Relaxed structures from a DFT study of CN adsorbed on Al-terminated RuAl(100)

They can include metastable forms and reference structures, such as a clean host or a free molecule. Learned potentials proposed many of the starting structures, and made any amorphous part.

A slab (Al48CNRu36), relaxed in rev-vdW-DF2 with the first 48 atoms held:
86
Lattice="10.7907 0 0 -4.1503 9.9606 0 0 0 25" pbc="T T F"
Al 0 0 6
Al 4.15 0.83 6
Al 8.3 1.66 6
Al 1.66 2.49 6
Al 5.81 3.32 6
Al -0.83 4.15 6
Al 3.32 4.98 6
Al 7.471 5.81 6
Al 0.83 6.64 6
Al 4.98 7.471 6
Al -1.66 8.3 6
Al 2.49 9.131 6
Ru 2.075 0.415 7.496
Ru 6.225 1.245 7.496
Ru -0.415 2.075 7.496
Ru 3.735 2.905 7.496
Ru 7.886 3.735 7.496
Ru 1.245 4.565 7.496
Ru 5.395 5.395 7.496
Ru -1.245 6.225 7.496
Ru 2.905 7.056 7.496
Ru 7.055 7.886 7.496
Ru 0.415 8.716 7.496
Ru 4.565 9.546 7.496
Al 0 0 8.993
Al 4.15 0.83 8.993
Al 8.3 1.66 8.993
Al 1.66 2.49 8.993
Al 5.81 3.32 8.993
Al -0.83 4.15 8.993
Al 3.32 4.98 8.993
Al 7.471 5.81 8.993
Al 0.83 6.64 8.993
Al 4.98 7.471 8.993
Al -1.66 8.3 8.993
Al 2.49 9.131 8.993
Ru 2.075 0.415 10.489
Ru 6.225 1.245 10.489
Ru -0.415 2.075 10.489
Ru 3.735 2.905 10.489
Ru 7.886 3.735 10.489
Ru 1.245 4.565 10.489
Ru 5.395 5.395 10.489
Ru -1.245 6.225 10.489
Ru 2.905 7.056 10.489
Ru 7.055 7.886 10.489
Ru 0.415 8.716 10.489
Ru 4.565 9.546 10.489
Al 4.164 0.831 11.972
Al 8.294 1.65 11.977
Al 1.663 2.496 11.968
Al 5.808 3.315 11.968
Al -0.823 4.161 11.98
Al 3.306 4.978 11.973
Al 7.475 5.814 11.968
Al 0.825 6.633 11.978
Al 4.976 7.484 11.972
Al -1.657 8.287 11.973
Al 2.494 9.136 11.977
Al 6.637 9.956 11.968
Ru 2.087 0.407 13.515
Ru -0.426 2.083 13.486
Ru 3.737 2.904 13.525
Ru 7.898 3.728 13.487
Ru 5.384 5.402 13.515
Ru 2.903 7.057 13.53
Ru 7.055 7.886 13.526
Ru 0.418 8.714 13.53
Ru 6.248 1.253 13.561
Ru 1.224 4.556 13.565
Ru -1.245 6.202 13.566
Ru 4.564 9.569 13.561
Al 0.007 0.027 14.778
Al 4.16 0.835 14.791
Al 1.643 2.472 14.776
Al 5.833 3.337 14.778
Al 3.31 4.973 14.793
Al 7.461 5.787 14.777
Al 0.83 6.641 14.808
Al 4.982 7.481 14.792
Al -1.662 8.288 14.793
Al 2.491 9.132 14.81
Al 8.317 1.683 14.934
Al -0.839 4.135 14.952
C 8.985 2.677 16.662
N -1.171 3.631 16.973

A slab (Al48CNRu36), relaxed in rev-vdW-DF2 with the first 48 atoms held:
86
Lattice="10.7907 0 0 -4.1503 9.9606 0 0 0 25" pbc="T T F"
Al 0 0 6
Al 4.15 0.83 6
Al 8.3 1.66 6
Al 1.66 2.49 6
Al 5.81 3.32 6
Al -0.83 4.15 6
Al 3.32 4.98 6
Al 7.471 5.81 6
Al 0.83 6.64 6
Al 4.98 7.471 6
Al -1.66 8.3 6
Al 2.49 9.131 6
Ru 2.075 0.415 7.496
Ru 6.225 1.245 7.496
Ru -0.415 2.075 7.496
Ru 3.735 2.905 7.496
Ru 7.886 3.735 7.496
Ru 1.245 4.565 7.496
Ru 5.395 5.395 7.496
Ru -1.245 6.225 7.496
Ru 2.905 7.056 7.496
Ru 7.055 7.886 7.496
Ru 0.415 8.716 7.496
Ru 4.565 9.546 7.496
Al 0 0 8.993
Al 4.15 0.83 8.993
Al 8.3 1.66 8.993
Al 1.66 2.49 8.993
Al 5.81 3.32 8.993
Al -0.83 4.15 8.993
Al 3.32 4.98 8.993
Al 7.471 5.81 8.993
Al 0.83 6.64 8.993
Al 4.98 7.471 8.993
Al -1.66 8.3 8.993
Al 2.49 9.131 8.993
Ru 2.075 0.415 10.489
Ru 6.225 1.245 10.489
Ru -0.415 2.075 10.489
Ru 3.735 2.905 10.489
Ru 7.886 3.735 10.489
Ru 1.245 4.565 10.489
Ru 5.395 5.395 10.489
Ru -1.245 6.225 10.489
Ru 2.905 7.056 10.489
Ru 7.055 7.886 10.489
Ru 0.415 8.716 10.489
Ru 4.565 9.546 10.489
Al 4.149 0.831 11.973
Al 8.298 1.657 11.972
Al 1.661 2.489 11.969
Al 5.81 3.313 11.973
Al -0.83 4.15 11.968
Al 3.32 4.988 11.973
Al 7.47 5.811 11.969
Al 0.832 6.644 11.972
Al 4.982 7.469 11.973
Al -1.653 8.303 11.973
Al 2.49 9.13 11.985
Al 6.634 9.958 11.973
Ru 2.068 0.416 13.532
Ru 6.227 1.224 13.534
Ru -0.416 2.076 13.527
Ru 3.732 2.911 13.531
Ru 7.887 3.735 13.527
Ru 1.243 4.565 13.527
Ru 5.399 5.389 13.532
Ru -1.245 6.224 13.527
Ru 2.903 7.076 13.534
Ru 7.062 7.885 13.532
Ru 0.435 8.722 13.533
Ru 4.545 9.54 13.533
Al 4.154 0.828 14.794
Al 8.294 1.651 14.792
Al 1.659 2.491 14.798
Al 5.815 3.297 14.791
Al -0.83 4.15 14.798
Al 3.316 5.004 14.791
Al 7.471 5.81 14.798
Al 0.836 6.649 14.792
Al 4.977 7.473 14.794
Al -1.637 8.306 14.791
Al 6.617 9.956 14.791
Al 2.49 9.13 15.017
C 2.491 9.131 17
N 2.492 9.13 18.169

A slab (Al48CNRu36), relaxed in rev-vdW-DF2 with the first 48 atoms held:
86
Lattice="10.7907 0 0 -4.1503 9.9606 0 0 0 25" pbc="T T F"
Al 0 0 6
Al 4.15 0.83 6
Al 8.3 1.66 6
Al 1.66 2.49 6
Al 5.81 3.32 6
Al -0.83 4.15 6
Al 3.32 4.98 6
Al 7.471 5.81 6
Al 0.83 6.64 6
Al 4.98 7.471 6
Al -1.66 8.3 6
Al 2.49 9.131 6
Ru 2.075 0.415 7.496
Ru 6.225 1.245 7.496
Ru -0.415 2.075 7.496
Ru 3.735 2.905 7.496
Ru 7.886 3.735 7.496
Ru 1.245 4.565 7.496
Ru 5.395 5.395 7.496
Ru -1.245 6.225 7.496
Ru 2.905 7.056 7.496
Ru 7.055 7.886 7.496
Ru 0.415 8.716 7.496
Ru 4.565 9.546 7.496
Al 0 0 8.993
Al 4.15 0.83 8.993
Al 8.3 1.66 8.993
Al 1.66 2.49 8.993
Al 5.81 3.32 8.993
Al -0.83 4.15 8.993
Al 3.32 4.98 8.993
Al 7.471 5.81 8.993
Al 0.83 6.64 8.993
Al 4.98 7.471 8.993
Al -1.66 8.3 8.993
Al 2.49 9.131 8.993
Ru 2.075 0.415 10.489
Ru 6.225 1.245 10.489
Ru -0.415 2.075 10.489
Ru 3.735 2.905 10.489
Ru 7.886 3.735 10.489
Ru 1.245 4.565 10.489
Ru 5.395 5.395 10.489
Ru -1.245 6.225 10.489
Ru 2.905 7.056 10.489
Ru 7.055 7.886 10.489
Ru 0.415 8.716 10.489
Ru 4.565 9.546 10.489
Al 4.168 0.828 11.954
Al 8.303 1.66 11.975
Al 1.651 2.506 11.954
Al 5.819 3.31 11.957
Al -0.833 4.151 11.977
Al 3.308 4.984 11.957
Al 7.485 5.816 11.993
Al 0.829 6.643 11.975
Al 4.979 7.486 11.993
Al -1.66 8.285 11.984
Al 2.492 9.128 11.977
Al 6.626 9.955 11.984
Ru 2.085 0.43 13.433
Ru 5.391 5.388 13.443
Ru 6.221 1.249 13.527
Ru -0.41 2.073 13.539
Ru 3.737 2.907 13.501
Ru 7.884 3.734 13.54
Ru 1.25 4.563 13.527
Ru 2.905 7.054 13.54
Ru 0.411 8.719 13.539
Ru -1.258 6.243 13.552
Ru 7.056 7.887 13.56
Ru 4.587 9.54 13.552
Al 4.124 0.837 14.775
Al 8.297 1.648 14.793
Al 1.677 2.469 14.775
Al 5.797 3.345 14.776
Al -0.825 4.163 14.788
Al 3.349 4.977 14.776
Al 0.82 6.633 14.793
Al 2.5 9.14 14.788
Al 0.021 0.058 14.897
Al 7.469 5.727 14.943
Al 4.904 7.437 14.944
Al -1.615 8.343 14.896
C 6.701 7.354 15.816
N -3.337 8.482 15.781

A slab (Al48CNRu36), relaxed in rev-vdW-DF2 with the first 48 atoms held:
86
Lattice="10.7907 0 0 -4.1503 9.9606 0 0 0 25" pbc="T T F"
Al 0 0 6
Al 4.15 0.83 6
Al 8.3 1.66 6
Al 1.66 2.49 6
Al 5.81 3.32 6
Al -0.83 4.15 6
Al 3.32 4.98 6
Al 7.471 5.81 6
Al 0.83 6.64 6
Al 4.98 7.471 6
Al -1.66 8.3 6
Al 2.49 9.131 6
Ru 2.075 0.415 7.496
Ru 6.225 1.245 7.496
Ru -0.415 2.075 7.496
Ru 3.735 2.905 7.496
Ru 7.886 3.735 7.496
Ru 1.245 4.565 7.496
Ru 5.395 5.395 7.496
Ru -1.245 6.225 7.496
Ru 2.905 7.056 7.496
Ru 7.055 7.886 7.496
Ru 0.415 8.716 7.496
Ru 4.565 9.546 7.496
Al 0 0 8.993
Al 4.15 0.83 8.993
Al 8.3 1.66 8.993
Al 1.66 2.49 8.993
Al 5.81 3.32 8.993
Al -0.83 4.15 8.993
Al 3.32 4.98 8.993
Al 7.471 5.81 8.993
Al 0.83 6.64 8.993
Al 4.98 7.471 8.993
Al -1.66 8.3 8.993
Al 2.49 9.131 8.993
Ru 2.075 0.415 10.489
Ru 6.225 1.245 10.489
Ru -0.415 2.075 10.489
Ru 3.735 2.905 10.489
Ru 7.886 3.735 10.489
Ru 1.245 4.565 10.489
Ru 5.395 5.395 10.489
Ru -1.245 6.225 10.489
Ru 2.905 7.056 10.489
Ru 7.055 7.886 10.489
Ru 0.415 8.716 10.489
Ru 4.565 9.546 10.489
Al 0 0.008 11.973
Al 4.149 0.831 11.969
Al 8.303 1.663 11.972
Al 1.661 2.489 11.973
Al 5.817 3.323 11.973
Al -0.83 4.15 11.985
Al 3.313 4.978 11.973
Al 7.469 5.811 11.973
Al 0.828 6.637 11.972
Al 4.981 7.47 11.969
Al -1.66 8.293 11.973
Al 2.49 9.131 11.968
Ru 2.079 0.409 13.532
Ru 6.226 1.244 13.527
Ru -0.417 2.096 13.535
Ru 3.742 2.905 13.532
Ru 7.906 3.742 13.534
Ru 1.225 4.559 13.533
Ru 5.388 5.396 13.532
Ru -1.243 6.205 13.532
Ru 2.905 7.057 13.527
Ru 7.052 7.892 13.532
Ru 0.417 8.716 13.527
Ru 4.564 9.546 13.527
Al -0.004 0.023 14.791
Al 4.151 0.83 14.799
Al 8.306 1.669 14.793
Al 1.657 2.493 14.794
Al 5.833 3.325 14.791
Al 3.297 4.976 14.791
Al 7.474 5.808 14.794
Al 0.824 6.631 14.792
Al 4.979 7.471 14.799
Al -1.656 8.277 14.791
Al 2.49 9.131 14.798
Al -0.83 4.152 15.017
C -0.821 4.176 17
N -0.812 4.203 18.169

A slab (Al48CNRu36), relaxed in rev-vdW-DF2 with the first 48 atoms held:
86
Lattice="10.7907 0 0 -4.1503 9.9606 0 0 0 25" pbc="T T F"
Al 0 0 6
Al 4.15 0.83 6
Al 8.3 1.66 6
Al 1.66 2.49 6
Al 5.81 3.32 6
Al -0.83 4.15 6
Al 3.32 4.98 6
Al 7.471 5.81 6
Al 0.83 6.64 6
Al 4.98 7.471 6
Al -1.66 8.3 6
Al 2.49 9.131 6
Ru 2.075 0.415 7.496
Ru 6.225 1.245 7.496
Ru -0.415 2.075 7.496
Ru 3.735 2.905 7.496
Ru 7.886 3.735 7.496
Ru 1.245 4.565 7.496
Ru 5.395 5.395 7.496
Ru -1.245 6.225 7.496
Ru 2.905 7.056 7.496
Ru 7.055 7.886 7.496
Ru 0.415 8.716 7.496
Ru 4.565 9.546 7.496
Al 0 0 8.993
Al 4.15 0.83 8.993
Al 8.3 1.66 8.993
Al 1.66 2.49 8.993
Al 5.81 3.32 8.993
Al -0.83 4.15 8.993
Al 3.32 4.98 8.993
Al 7.471 5.81 8.993
Al 0.83 6.64 8.993
Al 4.98 7.471 8.993
Al -1.66 8.3 8.993
Al 2.49 9.131 8.993
Ru 2.075 0.415 10.489
Ru 6.225 1.245 10.489
Ru -0.415 2.075 10.489
Ru 3.735 2.905 10.489
Ru 7.886 3.735 10.489
Ru 1.245 4.565 10.489
Ru 5.395 5.395 10.489
Ru -1.245 6.225 10.489
Ru 2.905 7.056 10.489
Ru 7.055 7.886 10.489
Ru 0.415 8.716 10.489
Ru 4.565 9.546 10.489
Al -0.001 0.001 11.969
Al 4.153 0.834 11.972
Al 8.301 1.66 11.973
Al 1.667 2.493 11.973
Al 5.81 3.32 11.986
Al -0.837 4.147 11.973
Al 3.319 4.981 11.973
Al 7.468 5.807 11.972
Al 0.831 6.64 11.969
Al 4.98 7.463 11.973
Al -1.66 8.3 11.967
Al 2.49 9.138 11.973
Ru 2.075 0.414 13.526
Ru 6.224 1.266 13.537
Ru -0.408 2.074 13.531
Ru 3.755 2.911 13.537
Ru 7.866 3.729 13.537
Ru 1.238 4.566 13.531
Ru 5.397 5.375 13.537
Ru -1.245 6.227 13.526
Ru 2.902 7.062 13.531
Ru 7.057 7.886 13.526
Ru 0.414 8.715 13.526
Ru 4.569 9.54 13.531
Al 0.001 -0.001 14.798
Al 4.154 0.836 14.79
Al 8.299 1.661 14.793
Al 1.682 2.495 14.791
Al -0.852 4.145 14.791
Al 3.321 4.979 14.792
Al 7.466 5.804 14.791
Al 0.829 6.641 14.798
Al 4.984 7.448 14.791
Al -1.66 8.301 14.796
Al 2.486 9.153 14.791
Al 5.81 3.32 15.011
N 5.806 3.319 16.89
C 5.798 3.317 18.07
